Relaxed point defects in PdN6O14 (P21/c)

Each is one defect in a periodic cell, named by the atoms that it adds and removes. Nearby atoms may have rearranged, and its site needn't be the most stable one. Unless it was free, the lattice is the bulk crystal's, which may come from another functional.

One Pd vacancy (N24O56Pd3, charge -2), loosely relaxed in r2SCAN+rVV10:
83
Lattice="-6.4923 0 -8.2878 8.3128 -7.3992 -0.2646 -8.3128 -7.3992 0.2646" pbc="T T T"
N -4.171 -8.972 -8.213
O -1.636 -5.393 -8.222
O -9.918 -5.384 -8.013
O -0.1 -6.919 -7.853
O -8.551 -9.934 -7.66
O -8.29 -6.782 -7.641
O -8.731 -2.458 -7.59
O -4.864 -1.909 -7.404
O -4.786 -9.377 -7.209
O -7.163 -11.44 -6.87
O -7.278 -3.974 -6.938
N -4.435 -11.791 -6.819
O -5.547 -6.429 -6.791
N -4.411 -3.834 -6.771
O -5.421 -13.755 -6.7
N -7.985 -10.545 -6.735
N -8.098 -3.094 -6.714
O -3.329 -3.942 -6.502
O -3.392 -11.868 -6.426
O -2.283 -7.796 -6.255
N -1.183 -7.704 -6.078
O -10.385 -8.131 -5.859
N 2.57 -6.71 -5.795
O -0.088 -10.151 -5.744
O 1.777 -7.619 -5.582
N -5.856 -6.839 -5.577
O -8.347 -10.17 -5.514
N -9.398 -7.981 -5.351
O -6.627 -7.789 -5.426
O -0.665 -5.687 -5.357
O -9.127 -5.644 -5.042
O 3.143 -6.061 -4.829
O -5.629 -3.089 -4.724
O -5.582 -10.484 -4.621
O -5.319 -6.216 -4.644
N -1.38 -5.282 -4.403
O -4.006 -1.682 -4.387
N -1.41 -12.664 -4.282
Pd 0.913 -11.089 -4.264
Pd 0.913 -3.706 -4.281
O -3.989 -9.067 -4.157
O -2.494 -5.729 -4.143
N -5.088 -2.132 -4.004
O -2.493 -13.112 -3.898
N -5.101 -9.517 -3.891
O -0.903 -4.317 -3.668
O -0.859 -11.709 -3.566
O -1.173 -8.587 -3.642
O -9.64 -8.739 -3.459
O 2.627 -9.15 -3.245
O -5.814 -9.111 -2.935
O 0.131 -7.011 -2.858
N 2.904 -6.819 -2.931
O 1.862 -4.628 -2.773
N -0.639 -7.961 -2.709
O -8.269 -7.182 -2.71
N -9.063 -8.091 -2.494
O -6.401 -4.651 -2.541
O 3.893 -6.672 -2.426
N -5.308 -7.084 -2.236
O -4.209 -6.982 -2.055
O -3.101 -2.933 -1.86
O -3.153 -10.836 -1.793
N 1.605 -11.704 -1.573
N 1.492 -4.254 -1.554
O -1.069 -1.044 -1.589
N -2.075 -10.949 -1.514
O -0.95 -8.372 -1.494
N -2.058 -3.011 -1.465
O 0.671 -3.357 -1.424
O 0.786 -10.823 -1.349
O -1.705 -5.419 -1.078
O -1.63 -12.89 -0.89
O 2.236 -12.341 -0.698
O 1.792 -8.016 -0.647
O 2.049 -4.867 -0.626
O -6.39 -7.877 -0.443
O 3.422 -9.412 -0.278
N 5.949 -5.929 -0.196
O -4.858 -9.403 -0.068
N -2.324 -5.824 -0.075
Pd -0.004 -7.399 0
N -5.952 -8.866 0.189

One N vacancy (N23O56Pd4, charge +1), loosely relaxed in r2SCAN+rVV10:
83
Lattice="-6.4923 0 -8.2878 8.3128 -7.3992 -0.2646 -8.3128 -7.3992 0.2646" pbc="T T T"
Pd -6.517 -7.396 -8.272
O -1.527 -5.377 -8.268
Pd -6.49 -0.014 -8.277
N -4.223 -8.971 -8.215
N -12.437 -8.904 -8.002
O -9.917 -5.394 -7.983
O 0.007 -6.874 -7.887
O -8.588 -9.857 -7.603
O -8.315 -6.818 -7.595
O -8.627 -2.496 -7.61
O -4.752 -1.94 -7.278
O -4.896 -9.363 -7.22
N -4.43 -4.303 -7.04
O -7.241 -4.036 -6.867
O -5.588 -13.755 -6.835
O -7.252 -11.429 -6.841
O -5.543 -6.442 -6.794
N -4.425 -11.433 -6.724
N -8.032 -10.5 -6.686
N -8.046 -3.131 -6.702
O -3.42 -4.47 -6.598
O -3.362 -11.564 -6.422
O -2.165 -7.981 -6.07
N 2.47 -6.78 -5.885
O -10.47 -7.943 -5.844
O -0.066 -10.146 -5.748
N -1.123 -7.834 -5.708
O 1.827 -7.837 -5.747
N -5.866 -6.803 -5.563
O -8.36 -10.106 -5.47
N -9.432 -7.79 -5.473
O -6.658 -7.716 -5.387
O -0.713 -5.675 -5.242
O 2.904 -6.088 -4.965
O -9.063 -5.657 -4.983
O -5.593 -10.502 -4.654
O -5.292 -6.152 -4.664
O -5.569 -3.216 -4.709
O -3.828 -1.914 -4.426
N -1.413 -12.634 -4.266
Pd 0.896 -11.084 -4.256
O -4.003 -9.068 -4.252
N -1.399 -5.241 -4.284
Pd 0.912 -3.687 -4.257
N -4.947 -2.264 -4.213
O -2.505 -5.673 -3.971
O -2.506 -13.062 -3.921
N -5.104 -9.516 -3.948
O -0.886 -11.648 -3.572
O -1.209 -8.612 -3.602
O -0.895 -4.254 -3.589
O -9.509 -8.61 -3.342
O 2.576 -8.484 -3.279
O 3.442 -7.643 -3.07
O -5.8 -9.098 -2.989
O 0.171 -7.076 -2.837
O 1.876 -4.692 -2.806
N -0.644 -7.976 -2.682
O -8.194 -7.035 -2.552
N -5.375 -6.941 -2.519
O -6.444 -4.619 -2.509
N -8.952 -7.987 -2.413
O -4.332 -6.801 -2.161
O -3.099 -10.575 -1.797
O -3.099 -3.124 -1.779
N 1.538 -11.608 -1.557
N 1.592 -4.333 -1.59
N -2.045 -10.673 -1.459
O -0.998 -8.348 -1.469
O -0.932 -1.026 -1.469
O 0.785 -10.651 -1.426
N -2.051 -3.27 -1.435
O 0.812 -3.422 -1.347
O -1.643 -5.415 -0.979
O -1.531 -12.823 -0.948
O 2.208 -5.007 -0.711
O 2.062 -12.255 -0.632
O 1.767 -8.009 -0.642
O -6.502 -7.937 -0.408
N 6.051 -5.848 -0.283
O 3.358 -9.442 -0.244
O -4.843 -9.306 -0.076
N -2.324 -5.837 -0.01

One N vacancy (N23O56Pd4, charge -1), loosely relaxed in r2SCAN+rVV10:
83
Lattice="-6.4923 0 -8.2878 8.3128 -7.3992 -0.2646 -8.3128 -7.3992 0.2646" pbc="T T T"
O -3.145 -9.583 -8.308
O -1.537 -5.309 -8.292
Pd -6.464 -7.434 -8.238
N -4.246 -9.084 -8.081
N -12.442 -8.922 -8.026
O -10.015 -5.602 -7.98
O 0.05 -6.761 -7.92
O -0.316 -9.717 -7.846
O -8.595 -9.871 -7.626
O -8.253 -6.809 -7.562
O -4.791 -1.975 -7.331
O -5.004 -9.49 -7.156
N -4.457 -4.271 -6.994
O -7.358 -3.986 -6.922
O -5.492 -13.844 -6.831
O -7.278 -11.434 -6.825
N -8.056 -10.497 -6.691
O -5.514 -6.468 -6.745
N -8.087 -3.026 -6.71
N -4.521 -11.618 -6.593
O -3.423 -4.43 -6.6
O -3.429 -11.719 -6.392
O -2.18 -7.942 -6.066
O -10.496 -7.881 -5.879
N 2.436 -6.757 -5.847
O -0.057 -10.068 -5.729
N -1.135 -7.805 -5.701
O 1.694 -7.725 -5.689
O -8.392 -10.084 -5.481
N -9.447 -7.736 -5.531
N -5.875 -6.802 -5.52
O -6.677 -7.706 -5.332
O -0.731 -5.662 -5.252
O 2.891 -6.034 -4.962
O -9.089 -5.549 -5.018
O -5.582 -3.151 -4.844
O -3.591 -2.257 -4.653
O -5.641 -10.464 -4.593
O -5.317 -6.135 -4.621
N -1.413 -12.526 -4.29
Pd 0.94 -11.012 -4.28
N -1.457 -5.209 -4.329
N -4.723 -2.419 -4.281
O -4.027 -9.047 -4.218
Pd 0.851 -3.646 -4.237
O -2.584 -5.631 -4.075
O -2.519 -12.931 -3.944
N -5.134 -9.483 -3.901
O -0.858 -11.57 -3.572
O -1.263 -8.52 -3.584
O -0.975 -4.227 -3.619
O -9.48 -8.508 -3.402
O 3.162 -9.06 -3.235
O -5.811 -9.046 -2.938
O 4.188 -8.383 -2.818
O 0.225 -7.075 -2.84
O 1.814 -4.628 -2.774
N -0.62 -7.939 -2.667
O -8.149 -6.926 -2.646
N -8.922 -7.864 -2.482
N -5.359 -6.89 -2.45
O -6.4 -4.542 -2.537
O -4.295 -6.767 -2.145
O -3.172 -10.622 -1.839
O -3.212 -2.885 -1.789
N 1.524 -11.602 -1.579
N -2.097 -10.702 -1.551
N 1.51 -4.303 -1.556
O -0.948 -8.344 -1.462
N -2.161 -3.094 -1.468
O -0.917 -0.871 -1.539
O 0.757 -10.653 -1.442
O 0.696 -3.424 -1.303
O -1.852 -5.604 -1.113
O -1.56 -12.732 -1.004
O 1.993 -12.292 -0.66
O 2.141 -4.972 -0.681
O 1.838 -8.094 -0.529
O -6.468 -7.936 -0.428
N 6.048 -5.769 -0.314
O -4.839 -9.339 -0.071
N -2.399 -5.966 -0.064
Pd -8.272 -7.356 0.236

One interstitial Pd atom (N24O56Pd5, charge +2), loosely relaxed in r2SCAN+rVV10:
85
Lattice="-6.4923 0 -8.2878 8.3128 -7.3992 -0.2646 -8.3128 -7.3992 0.2646" pbc="T T T"
Pd 1.792 -7.356 -8.515
O -1.652 -5.43 -8.398
N -4.216 -8.917 -8.254
Pd -6.512 -7.322 -8.262
O -9.95 -5.375 -8.118
N -12.627 -9.015 -7.998
O -0.031 -6.8 -7.881
O -8.337 -6.774 -7.662
O -8.612 -9.875 -7.605
O -8.709 -2.424 -7.643
O -5.172 -2.044 -7.385
O -4.9 -9.359 -7.294
O -7.249 -11.447 -6.886
Pd -5.115 -4.081 -6.891
O -7.424 -4.048 -6.932
N -4.447 -11.477 -6.843
O -5.644 -6.215 -6.753
O -5.578 -13.806 -6.745
N -7.997 -10.499 -6.706
N -8.192 -3.079 -6.735
O -3.387 -11.616 -6.537
N -3.259 -4.528 -6.445
O -2.525 -3.671 -6.225
O -2.232 -7.93 -6.022
O -0.184 -10.149 -5.775
O -10.422 -8.006 -5.837
N 2.426 -6.799 -5.799
N -1.168 -7.838 -5.714
O 1.666 -7.733 -5.6
O -8.23 -10.054 -5.487
O -6.513 -7.772 -5.465
N -5.859 -6.749 -5.52
N -9.414 -7.831 -5.399
O -0.661 -5.733 -5.217
O -9.126 -5.666 -4.982
O 3.008 -6.13 -4.896
O -5.714 -3.295 -4.909
O -3.983 -1.934 -4.705
O -5.532 -10.514 -4.585
O -5.34 -6.128 -4.59
N -1.485 -12.654 -4.265
Pd 0.807 -11.138 -4.319
N -1.36 -5.281 -4.279
O -3.979 -9.038 -4.179
N -5.034 -2.329 -4.232
Pd -7.37 -11.076 -3.995
O -2.568 -13.114 -3.925
N -5.074 -9.507 -3.892
O -2.45 -5.736 -3.94
O -0.897 -4.226 -3.654
O -0.986 -11.655 -3.578
O -1.144 -8.652 -3.565
O 2.747 -9.355 -3.45
O -9.593 -8.606 -3.292
O -5.802 -9.082 -2.951
N 2.917 -6.968 -2.93
O 0.178 -7.053 -2.835
N -0.597 -7.982 -2.662
O 1.777 -4.67 -2.691
O -8.153 -7.089 -2.604
O -6.547 -4.687 -2.581
O 3.913 -6.78 -2.48
N -8.978 -7.967 -2.403
N -5.335 -6.993 -2.403
O -4.268 -6.87 -2.117
O -3.224 -3.219 -1.915
O -3.072 -10.462 -1.789
N 1.488 -11.639 -1.634
N 1.36 -4.232 -1.552
N -2.154 -3.295 -1.626
O 0.778 -10.651 -1.499
O 0.62 -3.268 -1.451
N -2.025 -10.605 -1.443
O -0.939 -8.345 -1.436
O -1 -0.915 -1.439
O -1.607 -12.815 -1.002
O -1.612 -5.361 -1.024
O 2.01 -12.292 -0.704
O 1.8 -7.882 -0.609
O 1.795 -4.899 -0.547
O 3.352 -9.384 -0.323
O -6.49 -7.939 -0.311
N 5.973 -5.843 -0.346
N -2.338 -5.8 -0.091
O -5.085 -9.575 0.043

One interstitial Pd atom (N24O56Pd5, charge +1, atomic moments summing to 1 μB), loosely relaxed in r2SCAN+rVV10:
85
Lattice="-6.4923 0 -8.2878 8.3128 -7.3992 -0.2646 -8.3128 -7.3992 0.2646" pbc="T T T"
Pd 1.759 -7.338 -8.544
O -1.652 -5.366 -8.414
Pd -6.522 -7.363 -8.252
N -4.207 -8.936 -8.226
O -9.929 -5.335 -8.11
N -12.617 -9.003 -8.007
O -0.05 -6.761 -7.929
O -8.339 -6.761 -7.668
O -8.59 -9.869 -7.619
O -8.623 -2.436 -7.648
O -4.88 -9.369 -7.255
O -5.061 -2.034 -7.333
O -7.249 -11.454 -6.889
O -7.341 -4.059 -6.917
Pd -5.074 -4.136 -6.852
O -5.595 -13.819 -6.773
N -4.446 -11.503 -6.817
N -7.994 -10.5 -6.717
O -5.622 -6.31 -6.739
N -8.116 -3.091 -6.733
O -3.387 -11.646 -6.504
N -3.245 -4.513 -6.402
O -2.518 -3.628 -6.248
O -2.233 -7.959 -6.048
O -10.436 -8.051 -5.865
O -0.126 -10.161 -5.779
N 2.424 -6.815 -5.824
N -1.171 -7.854 -5.733
O 1.651 -7.74 -5.624
O -8.244 -10.063 -5.495
N -5.889 -6.797 -5.509
N -9.437 -7.869 -5.407
O -6.583 -7.791 -5.415
O -0.68 -5.743 -5.234
O -9.167 -5.659 -5.016
O 3.022 -6.165 -4.921
O -5.689 -3.249 -4.796
O -5.544 -10.507 -4.593
O -5.371 -6.155 -4.582
O -3.993 -1.864 -4.579
N -1.499 -12.643 -4.287
Pd 0.82 -11.145 -4.294
N -1.367 -5.288 -4.286
O -3.987 -9.037 -4.184
N -5.059 -2.267 -4.132
Pd -7.38 -11.07 -4.001
O -2.589 -13.085 -3.936
N -5.085 -9.505 -3.894
O -2.453 -5.742 -3.934
O -0.9 -4.238 -3.659
O -0.976 -11.661 -3.591
O -1.168 -8.636 -3.595
O 2.691 -9.264 -3.369
O -9.626 -8.615 -3.332
O -5.803 -9.083 -2.947
O 0.185 -7.062 -2.864
N 2.924 -6.951 -2.905
N -0.611 -7.974 -2.688
O -8.178 -7.095 -2.662
O 1.801 -4.667 -2.728
O 3.928 -6.76 -2.467
O -6.531 -4.668 -2.531
N -9.008 -7.965 -2.445
N -5.365 -6.992 -2.391
O -4.297 -6.858 -2.109
O -3.23 -3.223 -1.902
O -3.121 -10.479 -1.819
N 1.491 -11.634 -1.584
N 1.397 -4.263 -1.562
N -2.148 -3.299 -1.65
N -2.06 -10.62 -1.513
O -0.955 -8.322 -1.464
O -1.022 -0.894 -1.481
O 0.745 -10.678 -1.428
O 0.641 -3.312 -1.425
O -1.621 -12.754 -1.041
O -1.603 -5.341 -1.032
O 2.05 -12.277 -0.664
O 1.793 -7.933 -0.617
O 1.86 -4.936 -0.587
N 5.969 -5.791 -0.377
O 3.377 -9.387 -0.275
O -6.541 -7.949 -0.341
N -2.323 -5.778 -0.091
O -5.068 -9.53 -0.031

One interstitial N atom (N25O56Pd4, charge +1), loosely relaxed in r2SCAN+rVV10:
85
Lattice="-6.4923 0 -8.2878 8.3128 -7.3992 -0.2646 -8.3128 -7.3992 0.2646" pbc="T T T"
N -4.213 -8.998 -8.279
O -1.548 -5.493 -8.349
N -12.487 -9.115 -8.087
O -9.854 -5.283 -8.087
O 0.05 -6.929 -7.966
O -8.272 -6.723 -7.683
O -8.563 -2.405 -7.565
O -8.731 -9.582 -7.527
O -4.871 -2.123 -7.381
O -4.926 -9.43 -7.332
O -5.291 -14.176 -6.873
N -4.395 -11.52 -6.851
O -7.244 -4.022 -6.859
O -5.491 -6.494 -6.844
N -4.43 -4.17 -6.82
N -8.199 -10.285 -6.678
N -8.005 -3.085 -6.68
O -3.342 -4.28 -6.615
O -3.329 -11.596 -6.534
O -7.092 -12.537 -6.241
O -2.053 -8.16 -6.145
O -10.695 -7.717 -5.892
N 2.765 -7.21 -5.929
O -0.003 -10.118 -5.707
O 1.869 -8.021 -5.732
N -1.067 -8.019 -5.646
N -9.632 -7.597 -5.583
N -5.829 -6.834 -5.622
O -8.455 -9.893 -5.458
O -6.696 -7.67 -5.421
N 0.955 -5.316 -5.409
O -1.347 -5.429 -5.225
O 3.47 -6.679 -5.031
O -9.213 -5.487 -5.006
O -5.705 -10.532 -4.799
O -5.17 -6.234 -4.731
O -5.534 -3.298 -4.707
O -4.026 -9.191 -4.41
O -3.786 -2.046 -4.372
N -1.465 -12.477 -4.226
N -1.764 -4.882 -4.183
N -5.135 -9.582 -4.074
Pd -7.51 -10.987 -4.04
Pd -7.355 -3.733 -3.996
N -4.911 -2.382 -4.017
O -2.565 -12.857 -3.832
O -2.869 -5.076 -3.694
O -1.381 -8.59 -3.644
O -0.838 -11.577 -3.515
O -9.661 -8.358 -3.458
O -0.99 -4.021 -3.547
O 2.795 -9.311 -3.282
O -5.793 -9.175 -3.098
O 0.116 -7.082 -3.046
N 3.116 -7.177 -2.882
O 1.784 -4.678 -2.903
N -0.708 -7.944 -2.784
O -8.173 -6.939 -2.658
N -5.393 -6.867 -2.651
N -9.011 -7.821 -2.534
O -6.4 -4.703 -2.507
O 4.112 -6.985 -2.423
O -4.375 -6.772 -2.212
O -3.076 -10.563 -1.77
N 1.476 -4.296 -1.671
O -3.11 -3.024 -1.735
N 1.568 -11.735 -1.55
O -0.99 -8.275 -1.552
O -0.99 -0.882 -1.595
O 0.738 -3.329 -1.517
O 0.797 -10.801 -1.391
N -2.047 -3.141 -1.432
N -2.047 -10.576 -1.346
O -1.56 -5.307 -1.056
O -1.419 -12.654 -0.788
O 1.996 -4.981 -0.778
O 1.8 -8.02 -0.707
O 2.104 -12.41 -0.641
O -6.485 -8.15 -0.522
O 3.391 -9.442 -0.269
N 6.097 -5.857 -0.285
O -4.891 -9.572 -0.087
Pd 0.008 -7.365 -0.057
N -2.259 -5.733 -0.102
Pd -8.254 -7.507 0.179

Pd in place of one N atom (N23O56Pd5, charge +1, atomic moments summing to 1.8 μB), relaxed in r2SCAN+rVV10:
84
Lattice="-6.4923 0 -8.2878 8.3128 -7.3992 -0.2646 -8.3128 -7.3992 0.2646" pbc="T T T"
O -1.591 -5.368 -8.312
Pd -6.485 -7.401 -8.175
N -4.233 -9.076 -8.106
N -12.56 -9.074 -7.976
O -0.042 -6.877 -8.016
O -9.912 -5.397 -8.01
O -8.544 -9.934 -7.645
O -8.296 -6.792 -7.584
O -8.61 -2.487 -7.639
O -4.982 -2.08 -7.29
O -4.94 -9.489 -7.16
O -5.557 -13.887 -7.015
O -7.211 -11.529 -6.925
O -7.218 -4.013 -6.875
N -7.957 -10.578 -6.747
O -5.536 -6.435 -6.7
N -8.03 -3.112 -6.717
N -4.411 -11.613 -6.582
N -4.415 -4.043 -6.56
O -3.317 -11.687 -6.404
O -3.315 -4.13 -6.407
O -2.256 -7.858 -6.206
N -1.152 -7.778 -6.093
N 2.403 -6.669 -6.032
O -10.435 -8.037 -5.914
O -0.058 -10.119 -5.773
O 1.636 -7.581 -5.721
O -8.222 -10.152 -5.52
N -9.415 -7.902 -5.491
N -5.855 -6.777 -5.475
O -6.629 -7.693 -5.256
O -0.564 -5.814 -5.327
O -8.99 -5.693 -5.052
O -5.404 -13.263 -4.958
O -5.494 -10.551 -4.612
O -5.277 -6.081 -4.593
O -5.598 -2.983 -4.564
N -1.399 -12.667 -4.387
N -1.293 -5.37 -4.396
Pd 0.882 -11.064 -4.26
O -3.904 -9.104 -4.25
O -4.159 -1.366 -4.312
O -2.517 -13.096 -4.119
O -2.394 -5.833 -4.109
Pd -7.313 -11.165 -4.042
N -5.187 -1.917 -3.97
N -5.003 -9.549 -3.917
O -0.922 -11.682 -3.659
O -0.834 -4.359 -3.717
O -0.836 -8.662 -3.601
O -9.619 -8.71 -3.44
O 2.385 -8.913 -3.25
O -5.679 -9.132 -2.955
Pd 2.337 -6.881 -2.823
O 1.874 -4.822 -2.761
O -8.25 -7.156 -2.687
O 0.283 -6.975 -2.737
N -0.47 -8.022 -2.631
N -5.409 -6.849 -2.56
O 4.063 -6.687 -2.564
N -9.035 -8.078 -2.527
O -6.512 -4.642 -2.516
O -4.392 -6.672 -2.143
O -3.172 -10.624 -1.833
O -3.14 -3.147 -1.802
N 1.485 -11.638 -1.552
O -1.029 -1.082 -1.574
N -2.103 -10.752 -1.548
O -0.885 -8.331 -1.457
N 1.484 -4.368 -1.512
O 0.797 -3.368 -1.492
N -2.086 -3.273 -1.464
O 0.726 -10.683 -1.415
O -1.646 -12.819 -1.072
O -1.634 -5.418 -1
O 2.025 -12.282 -0.643
O 1.894 -5.036 -0.567
O 1.811 -8.031 -0.485
O -6.546 -8.133 -0.443
N 5.972 -5.845 -0.38
O 3.336 -9.557 -0.153
Pd -0.056 -0.11 -0.114
N -2.311 -5.83 -0.024
O -4.95 -9.525 0.081

Pd in place of one O atom (N24O55Pd5, charge +1, atomic moments summing to 1 μB), loosely relaxed in r2SCAN+rVV10:
84
Lattice="-6.4923 0 -8.2878 8.3128 -7.3992 -0.2646 -8.3128 -7.3992 0.2646" pbc="T T T"
O -3.038 -9.203 -8.379
O -9.992 -5.399 -8.155
N -4.185 -8.841 -8.109
O -1.459 -5.236 -8.083
O 0.043 -6.798 -7.866
O -8.328 -6.718 -7.678
O -8.488 -9.798 -7.597
O -8.542 -2.402 -7.589
O -4.849 -2.014 -7.351
O -4.832 -9.182 -7.112
O -7.091 -11.349 -6.882
O -5.502 -6.363 -6.879
O -5.554 -13.986 -6.839
O -7.328 -4.078 -6.836
N -7.86 -10.41 -6.715
N -4.367 -4.041 -6.75
N -8.067 -3.113 -6.69
O -2.888 -11.245 -6.557
N -3.99 -11.561 -6.491
O -3.305 -4.125 -6.429
O -1.983 -8.023 -6.01
O -10.412 -8.156 -5.937
N 2.479 -7.074 -5.942
O 1.732 -8.022 -5.792
O -0.125 -10.167 -5.719
N -5.821 -6.65 -5.645
O -8.085 -9.965 -5.485
N -0.976 -8.019 -5.537
N -9.491 -7.871 -5.379
O -6.705 -7.445 -5.377
O -9.596 -5.528 -4.994
O 3.064 -6.511 -4.948
O -5.117 -6.033 -4.788
O -0.185 -5.169 -4.781
Pd -4.797 -11.846 -4.712
O -5.675 -3.191 -4.687
Pd 0.844 -11.164 -4.259
O -4.039 -1.82 -4.254
N -1.695 -12.464 -4.189
N -4.805 -9.893 -4.16
O -3.927 -9.06 -4.213
O -2.198 -5.785 -4.198
N -1.328 -4.923 -4.167
Pd -7.255 -11.065 -4.032
N -5.145 -2.252 -3.954
O -2.836 -12.708 -3.714
O -5.945 -9.567 -3.632
O -1.227 -8.776 -3.573
O -1.431 -3.804 -3.616
O -0.948 -11.662 -3.493
O -9.917 -8.35 -3.397
O 2.492 -9.254 -3.227
O 0.214 -7.222 -2.961
O 1.942 -4.786 -2.877
N -5.462 -6.762 -2.821
N -0.633 -8.061 -2.712
O -8.273 -7.036 -2.731
O -6.486 -4.754 -2.574
N -9.15 -7.856 -2.513
N 3.06 -7.315 -2.471
O -4.476 -6.695 -2.304
O 4.14 -7.278 -2.193
O -3.087 -10.552 -1.737
N 1.522 -11.835 -1.555
N 1.629 -4.36 -1.642
O -3.4 -3.213 -1.617
O -1.093 -0.904 -1.579
N -2.017 -10.672 -1.451
O -1.025 -8.297 -1.486
O 0.818 -3.45 -1.523
N -2.294 -3.292 -1.506
O 0.824 -10.846 -1.368
O -1.67 -5.34 -1.086
O -1.601 -12.76 -0.95
O 1.735 -8.006 -0.678
O 2.216 -4.962 -0.735
O -6.594 -8.116 -0.559
O -6.301 -5.183 -0.45
O -4.957 -9.5 -0.176
N 6.066 -5.756 -0.207
N -2.365 -5.79 -0.129
Pd -0.043 -0.072 -0.087
Pd -0.035 -7.329 -0.032
N -6.044 -9.042 0.168

N in place of one Pd atom (N25O56Pd3, charge -1), loosely relaxed in r2SCAN+rVV10:
84
Lattice="-6.4923 0 -8.2878 8.3128 -7.3992 -0.2646 -8.3128 -7.3992 0.2646" pbc="T T T"
N -0.973 -5.794 -8.403
N -4.049 -8.878 -8.239
N -12.445 -8.848 -8.071
O -9.875 -5.472 -8.061
O -1.857 -4.995 -8.113
O 0.729 -7.589 -7.836
O -8.522 -9.895 -7.73
O -8.238 -6.841 -7.651
O -8.682 -2.692 -7.627
O -4.881 -1.844 -7.378
O -4.678 -9.304 -7.248
O -7.225 -11.474 -6.906
N -4.317 -11.578 -6.789
N -8.02 -10.549 -6.8
O -5.487 -6.421 -6.817
O -7.256 -4.17 -6.835
N -4.501 -3.835 -6.711
N -8.063 -3.258 -6.707
O -5.248 -13.638 -6.626
O -3.271 -11.663 -6.404
O -3.442 -3.97 -6.389
O -2.138 -8.17 -6.037
O -10.425 -8.079 -5.926
O -0.033 -10.21 -5.753
N 2.7 -6.533 -5.72
O -8.434 -10.181 -5.591
N -1.115 -8.013 -5.615
N -5.864 -6.787 -5.6
N -9.404 -7.977 -5.487
O -6.634 -7.738 -5.473
O 1.876 -7.416 -5.482
O -0.79 -5.744 -5.327
O -9.028 -5.713 -5.038
O -5.704 -10.427 -4.664
O -5.371 -6.124 -4.674
O -5.609 -3.014 -4.684
O -5.061 -13.26 -4.501
N -1.471 -5.327 -4.366
O -4.003 -1.572 -4.365
N -1.333 -12.75 -4.28
Pd 0.799 -3.691 -4.312
O -4.086 -9.039 -4.198
O -2.549 -5.805 -4.014
Pd -7.351 -3.719 -3.98
N -5.071 -2.041 -3.971
O -2.41 -13.222 -3.917
N -5.2 -9.482 -3.925
O -1.008 -4.305 -3.684
O -1.253 -8.691 -3.591
O -0.794 -11.801 -3.549
O -9.59 -8.814 -3.518
O 2.636 -9.072 -3.216
O -5.896 -9.084 -2.953
O 0.145 -7.102 -2.964
N 2.896 -6.676 -2.938
O 1.726 -4.562 -2.773
N -0.622 -8.019 -2.714
O -8.301 -7.243 -2.663
N -9.148 -8.116 -2.547
O -6.334 -4.601 -2.479
O 3.847 -6.512 -2.373
N -5.305 -7.112 -2.228
O -4.198 -7.06 -2.076
O -3.086 -10.687 -1.982
O -3.334 -3.409 -1.863
N -2.238 -3.431 -1.657
O -1.369 -1.004 -1.675
N 1.371 -4.155 -1.558
N 1.674 -11.615 -1.525
N -2.086 -10.948 -1.543
O -0.875 -8.389 -1.496
O 0.576 -3.231 -1.437
O 0.812 -10.768 -1.331
O -1.587 -5.437 -1.039
O -1.997 -12.933 -0.801
O 1.896 -7.932 -0.674
O 2.348 -12.187 -0.632
O 1.922 -4.778 -0.635
N 7.785 -7.269 -0.462
O -6.357 -7.826 -0.41
O 3.557 -9.282 -0.295
O -4.889 -9.423 -0.06
N -2.264 -5.885 -0.07
Pd 0.084 -7.402 -0.02

N in place of one O atom (N25O55Pd4, charge -1), loosely relaxed in r2SCAN+rVV10:
84
Lattice="-6.4923 0 -8.2878 8.3128 -7.3992 -0.2646 -8.3128 -7.3992 0.2646" pbc="T T T"
O -3.152 -9.539 -8.39
Pd -6.51 -7.426 -8.281
O -1.455 -5.215 -8.188
N -4.264 -9.075 -8.136
O -9.925 -5.373 -8.074
N -12.474 -8.967 -7.987
O 0.041 -6.769 -7.92
O -8.326 -6.793 -7.661
O -8.596 -2.411 -7.703
O -8.538 -9.82 -7.624
O -4.855 -1.995 -7.297
O -4.991 -9.491 -7.194
O -7.323 -4.047 -6.958
O -5.499 -13.842 -6.897
O -7.223 -11.399 -6.837
O -5.547 -6.499 -6.78
N -4.471 -4.143 -6.775
N -8.076 -3.097 -6.793
N -4.508 -11.633 -6.682
N -8.016 -10.476 -6.698
O -3.421 -11.727 -6.452
O -3.416 -4.277 -6.438
O -2.163 -7.969 -6.1
N 2.413 -6.684 -5.901
O -0.104 -10.122 -5.841
O -10.568 -8.014 -5.83
N -1.113 -7.836 -5.746
O 1.703 -7.661 -5.683
N -5.871 -6.847 -5.556
O -8.391 -10.111 -5.486
N -9.522 -7.859 -5.474
O -6.71 -7.717 -5.362
O -0.711 -5.679 -5.253
O -9.141 -5.661 -5.061
O -5.48 -13.268 -4.815
O -5.699 -3.21 -4.829
O -5.245 -6.23 -4.658
O -5.615 -10.456 -4.623
N -1.513 -12.6 -4.377
Pd 0.84 -11.101 -4.359
O -3.807 -2.218 -4.38
N -1.406 -5.251 -4.3
O -3.975 -9.076 -4.245
O -2.639 -12.994 -4.08
Pd -7.43 -11.049 -3.977
O -2.509 -5.704 -3.994
N -4.966 -2.457 -4.013
N -5.087 -9.497 -3.921
O -0.985 -11.628 -3.678
O -1.182 -8.597 -3.649
O -0.925 -4.258 -3.602
O -9.59 -8.588 -3.387
O 2.832 -9.478 -3.23
O -5.742 -9.063 -2.94
O 0.24 -7.095 -2.883
O 1.859 -4.579 -2.752
N -0.597 -7.968 -2.726
O -8.237 -7.009 -2.661
O -6.538 -4.692 -2.6
N -8.995 -7.954 -2.478
N 3.527 -6.98 -2.495
N -5.384 -6.89 -2.528
N 4.582 -7.078 -2.16
O -4.344 -6.721 -2.159
O -3.172 -10.602 -1.803
O -3.15 -3.098 -1.836
N 1.481 -11.667 -1.646
N -2.088 -10.669 -1.55
O 0.72 -10.719 -1.498
O -0.975 -8.325 -1.516
N 1.521 -4.222 -1.542
N -2.086 -3.223 -1.534
O -0.94 -0.976 -1.531
O 0.682 -3.344 -1.353
O -1.651 -5.409 -1.067
O -1.525 -12.685 -0.959
O 2.041 -12.299 -0.729
O 1.78 -8.097 -0.58
O 2.13 -4.839 -0.633
O -6.487 -8.007 -0.427
N 6.094 -5.717 -0.262
N -2.327 -5.823 -0.095
O -4.858 -9.388 0.022
Pd -8.296 -7.41 0.218
